Relaxed structures from a DFT study of Cu on Si's site in SiC (P63mc)

They can include metastable forms and reference structures, such as a clean host or a free molecule. Learned potentials proposed many of the starting structures, and made any amorphous part.

A periodic cell (C48CuSi47, charge -1, net moment 2 μB), relaxed in DD-RSH-CAM:
96
Lattice="0 0 10.0772 9.2335 5.3309 0 0 10.6619 0" pbc="T T T"
Si 4.62 2.668 0.003
Si 0 5.33 0
Si 3.083 5.332 0.002
Si 6.165 5.335 0.006
Si 1.537 7.991 0.004
Si 4.616 8.001 0.001
Si 7.675 8.013 0.007
Si 0.002 10.645 0.017
Si 3.074 10.662 0.001
Si 6.15 10.662 0.001
Si 7.698 13.324 0.004
C 1.69 2.753 1.824
C 7.576 8.099 1.834
C 4.622 2.673 1.891
C 3.088 5.335 1.89
C 6.166 5.338 1.893
C 1.551 7.965 1.89
C 4.593 7.998 1.889
C 0.03 10.529 1.857
C 3.075 10.656 1.887
C 6.132 10.691 1.889
C 9.227 10.666 1.886
C 7.683 13.311 1.89
Si 4.625 4.447 2.52
Si 1.532 4.462 2.529
Si 3.077 7.104 2.521
Si 6.162 7.135 2.504
Cu 9.146 7.073 2.527
Si 1.533 9.751 2.513
Si 4.612 9.774 2.515
Si 7.669 9.781 2.504
Si 3.088 12.424 2.53
Si 6.15 12.443 2.52
Si 9.23 12.439 2.516
Si 7.718 15.101 2.513
C 1.538 4.438 4.419
C 4.619 4.441 4.416
C 0.001 7.109 4.414
C 3.081 7.102 4.416
C 6.161 7.11 4.408
C 1.544 9.765 4.415
C 4.62 9.77 4.413
C 7.693 9.775 4.408
C 3.078 12.436 4.42
C 6.154 12.44 4.415
C 7.701 15.103 4.415
C 0.011 1.768 4.508
Si 0.009 0.009 5.043
Si 1.525 2.652 5.048
Si 3.079 5.327 5.037
Si 6.165 5.335 5.031
Si 1.543 7.995 5.035
Si 4.624 7.991 5.031
Si 7.714 7.99 5.034
Si 3.078 10.655 5.035
Si 6.16 10.661 5.032
Si 9.229 10.66 5.032
Si 4.617 13.325 5.038
Si 7.695 13.33 5.034
C 1.549 2.669 6.944
C 4.618 2.666 6.927
C 0 5.332 6.924
C 3.081 5.328 6.926
C 6.158 5.331 6.926
C 1.541 7.991 6.924
C 4.616 7.994 6.92
C 7.686 8.001 6.933
C 0.002 10.647 6.941
C 3.081 10.658 6.926
C 6.154 10.665 6.92
C 7.695 13.326 6.923
Si 3.082 3.554 7.56
Si 1.542 6.217 7.556
Si 4.62 6.22 7.556
Si 7.701 6.221 7.564
Si 0.002 8.877 7.56
Si 3.079 8.88 7.556
Si 6.151 8.889 7.552
Si 9.231 8.885 7.556
Si 1.539 11.545 7.558
Si 4.619 11.551 7.557
Si 7.693 11.55 7.556
Si 6.159 14.216 7.557
C 3.09 3.561 9.45
C 0.002 8.868 9.442
C 6.137 8.897 9.43
C 9.228 8.89 9.449
C 1.543 6.216 9.451
C 4.621 6.222 9.453
C 7.699 6.223 9.46
C 3.075 8.884 9.451
C 1.538 11.545 9.451
C 7.692 11.549 9.451
C 4.614 11.555 9.452
C 6.16 14.216 9.454
Si 1.533 2.664 10.049
